Relaxed crystal structures

Ce3P2Te (P-3m1), relaxed in r2SCAN:
{"group": "P-3m1", "cell": {"a": 4.287, "c": 10.765}, "sites": [["Ce", "1a", 0, 0, 0], ["Ce", "2d", "1/3", "2/3", 0.3022], ["P", "2d", "1/3", "2/3", 0.8412], ["Te", "1b", 0, 0, 0.5]]}

CaCe2P3 (P-3m1), relaxed in r2SCAN:
{"group": "P-3m1", "cell": {"a": 4.163, "c": 10.089}, "sites": [["Ca", "1a", 0, 0, 0], ["Ce", "2d", "1/3", "2/3", 0.3269], ["P", "1b", 0, 0, 0.5], ["P", "2d", "1/3", "2/3", 0.8238]]}

Lu3P2S (P-3m1), relaxed in r2SCAN:
{"group": "P-3m1", "cell": {"a": 3.873, "c": 9.477}, "sites": [["Lu", "1a", 0, 0, 0], ["Lu", "2d", "1/3", "2/3", 0.3246], ["P", "2d", "1/3", "2/3", 0.8315], ["S", "1b", 0, 0, 0.5]]}
